Relaxed surfaces of Zr3GeO8 (I-42m)

Miller indices refer to the conventional cell with roughly a = 5.0 Å, c = 10.6 Å. A slab's termination, or an adsorbate's site, needn't be the most stable one. Unless it was free, the lattice is the bulk crystal's, which may come from another functional.

A (211) slab (5 Ge, 40 O and 15 Zr atoms), relaxed in r2SCAN with the first 24 atoms held:
60
Lattice="6.3327 0 0 0.3756 9.5005 0 0 0 26.8583" pbc="T T F"
O 1.993 7.498 11.297
Ge 0.376 8.177 11.57
O 5.736 2.792 11.727
O 4.112 8.963 11.886
Zr 5.528 4.79 12.119
O 3.751 5.803 12.114
O 6.257 0.322 12.232
O 1.59 4.209 12.166
Zr 4.347 1.402 12.667
O 2.179 1.6 12.747
O 5.937 7.129 12.779
Zr 3.542 7.515 13.215
O 3.979 3.449 13.49
Ge 2.361 4.128 13.764
O 1.765 8.244 13.921
O 6.098 4.913 14.08
Zr 1.181 0.74 14.312
O 5.736 1.754 14.308
O 3.576 0.159 14.359
O 2.286 5.773 14.426
Zr 0.376 6.853 14.86
O 4.54 7.051 14.94
O 1.59 3.08 14.972
Zr 5.528 3.466 15.408
O 6.288 7.169 7.762
O 4.813 3.904 8.048
O 4.429 9.375 8.253
Zr 6.329 9.081 8.442
Zr 5.278 5.751 8.79
O 5.917 1.701 9.279
O 3.515 6.674 9.267
Ge 4.532 2.781 9.448
O 1.365 0.101 9.611
O 1.736 3.587 9.666
Zr 3.52 8.727 9.942
O 5.724 8.176 10.118
O 3.476 1.65 10.412
O 4.223 4.291 10.382
O 6.501 5.614 10.398
Zr 2.34 5.32 10.556
Zr 1.209 2.051 10.778
O 6.209 8.887 15.962
Ge 4.121 0.014 16.084
O 3.8 4.182 16.175
O 1.787 0.844 16.332
O 1.735 7.234 16.323
Zr 3.461 6.238 16.468
O 4.325 1.716 16.618
O 5.818 5.759 16.664
Zr 2.38 2.881 17.059
O 0.24 3.008 17.07
O 3.743 8.384 17.246
Zr 1.286 8.853 17.61
O 2.05 4.981 17.681
Ge 0.443 5.583 18.186
Zr 5.304 2.477 18.576
O 6.321 0.766 18.717
O 0.701 7.237 18.732
O 3.323 2.583 18.78
O 5.929 4.376 19.158

A (103) slab (4 Ge, 32 O and 12 Zr atoms), relaxed in r2SCAN with the first 18 atoms held:
48
Lattice="5.0149 0 0 -2.5075 9.1714 0 0 0 26.1237" pbc="T T F"
O 3.491 5.211 11.024
O -0.983 8.35 11.142
Zr 0 6.559 11.238
O 3.946 2.657 11.895
Zr 2.507 0.945 11.955
O 1.438 8.404 12.014
Zr 2.507 4.502 12.672
O 1.524 2.711 12.768
O 0.983 5.85 12.886
O -1.438 6.65 13.238
Ge 2.507 8.06 13.389
O 1.069 0.298 13.541
O 3.491 1.098 13.893
O -0.983 4.237 14.011
Zr 0 2.446 14.107
Zr 0 6.003 14.824
O 1.438 7.715 14.764
O 1.438 4.291 14.883
O 1.403 5.804 7.445
O 0.944 8.733 7.848
O 1.746 3.267 8.038
Ge 0.483 7.09 8.115
O 0.924 0.329 8.166
Zr 2.449 1.505 8.494
O -1.065 6.653 8.837
Zr 2.468 4.881 8.978
O 3.932 3.283 9.117
Zr 2.556 8.742 9.71
O 1.431 6.924 9.766
O 3.541 0.844 10.103
O 1.128 1.665 10.346
Ge -0.039 3.027 10.489
O 1.063 4.436 10.591
Zr 2.554 0.31 15.546
O 1.015 1.693 15.715
O -1.002 7.698 15.714
O 3.568 2.451 16.047
Ge 2.463 3.824 16.247
O -1.322 5.118 16.425
O 1.038 6.218 16.954
O 3.8 0.056 17.077
Zr 2.67 7.606 17.25
Zr 0.011 1.784 17.569
O 1.375 3.565 17.578
O 1.09 0.173 17.966
Zr -0.212 5.094 18.171
O -0.798 3.271 18.713
O -1.491 6.511 18.705

A (213) slab (6 Ge, 48 O and 18 Zr atoms), relaxed in r2SCAN with the first 27 atoms held:
72
Lattice="6.3327 0 0 1.9857 11.0365 0 0 0 26.2001" pbc="T T F"
Zr 0 0 11.148
O 2.757 8.937 11.109
O 2.596 3.644 11.276
Zr 3.166 1.709 11.62
O 4.943 5.746 11.761
Ge 6.333 3.418 12.092
O 0.771 1.822 12.192
O 6.408 10.727 12.27
O 4.943 8.427 12.501
Zr 3.166 5.127 12.564
O 4.715 3.223 12.798
O 2.168 6.893 12.831
O 7.104 4.737 12.997
Zr 6.333 6.836 13.036
O 2.596 10.48 13.164
Zr 3.166 8.545 13.508
O 2.958 1.546 13.649
Ge 6.333 10.254 13.98
O 7.104 8.658 14.08
O 4.423 6.526 14.158
O 2.958 4.226 14.389
Zr 1.181 0.927 14.452
O 6.515 2.693 14.719
O 4.715 10.06 14.685
O 5.118 0.537 14.885
Zr 4.347 2.636 14.924
O 6.943 6.28 15.052
O 4.846 1.072 7.449
O 0.639 3.138 8.033
O 4.965 10.242 8.133
Zr 7.077 10.222 8.066
O 1.73 8.444 8.455
Zr 5.224 2.569 8.705
O 4.085 4.335 8.708
O 6.916 5.746 8.731
Ge 2.159 0.522 8.886
O 0.425 0.309 8.972
O 2.782 2.093 9.216
Zr 1.855 4.242 9.23
O 4.605 7.719 9.323
Zr 5.188 5.84 9.673
Ge 1.954 7.665 10.026
O 6.784 10.113 9.978
O 2.705 6.072 10.258
O 6.333 3.898 10.405
O 4.977 1.616 10.583
Zr 5.121 9.054 10.626
O 2.226 0.041 10.706
O 6.712 7.519 10.917
Zr 1.211 4.331 15.372
O 2.895 8.389 15.598
Ge 4.515 6.14 15.86
O 5.155 4.461 16.044
O 2.406 2.398 16.083
O 0.998 0.141 16.226
O 2.873 5.756 16.462
Zr 7.495 7.729 16.575
O 5.198 7.461 16.771
O 6.53 9.512 16.831
Zr 4.263 9.563 16.84
O 4.925 2.04 16.861
Zr 5.659 0.072 17.317
O 0.966 4.288 17.494
Ge 2.281 1.833 17.809
O 3.124 0.275 17.872
Zr 5.468 3.542 18.019
O 2.617 9.62 18.015
O 0.582 1.771 18.437
Zr 2.617 5.255 18.388
O 1.54 6.919 18.363
O 3.197 3.109 18.647
O 4.578 5.203 18.735

A (101) slab (3 Ge, 24 O and 9 Zr atoms), relaxed in r2SCAN with the first 12 atoms held:
36
Lattice="5.0149 0 0 -2.5075 5.8151 0 0 0 27.842" pbc="T T F"
O 3.946 2.193 12.025
Zr 2.507 0.205 12.26
O -1.524 4.742 12.739
O 1.069 3.872 12.827
Ge 0 2.571 13.391
O 3.491 0.401 14.043
O 1.069 1.271 13.954
Zr 2.507 4.938 14.522
O -1.069 2.95 14.757
O 1.524 3.427 15.489
Zr 2.507 1.49 15.653
O -0.983 5.368 15.817
O -1.121 3.819 7.454
Zr 2.578 2.246 7.985
O 3.275 0.29 8.149
O 0.829 1.277 8.109
Ge -0.114 4.644 8.638
O 1.233 3.562 9.209
O 3.505 2.436 9.669
Zr 0.05 1.126 9.911
O -1.14 5.04 10.076
O 1.475 5.534 10.947
Zr 2.492 3.646 11.127
O 1.496 1.691 11.235
O 3.903 0.004 16.552
Zr 0.018 3.844 16.817
O 1.036 1.763 17.337
O 3.495 2.581 17.317
Ge -0.09 0.527 17.886
O -1.419 5.059 18.297
O 0.947 3.957 18.75
O 3.841 0.805 19.235
Zr 2.556 2.634 19.216
Zr -0.285 5.201 19.927
O 1.584 1.226 20.254
O -1.463 3.711 20.566
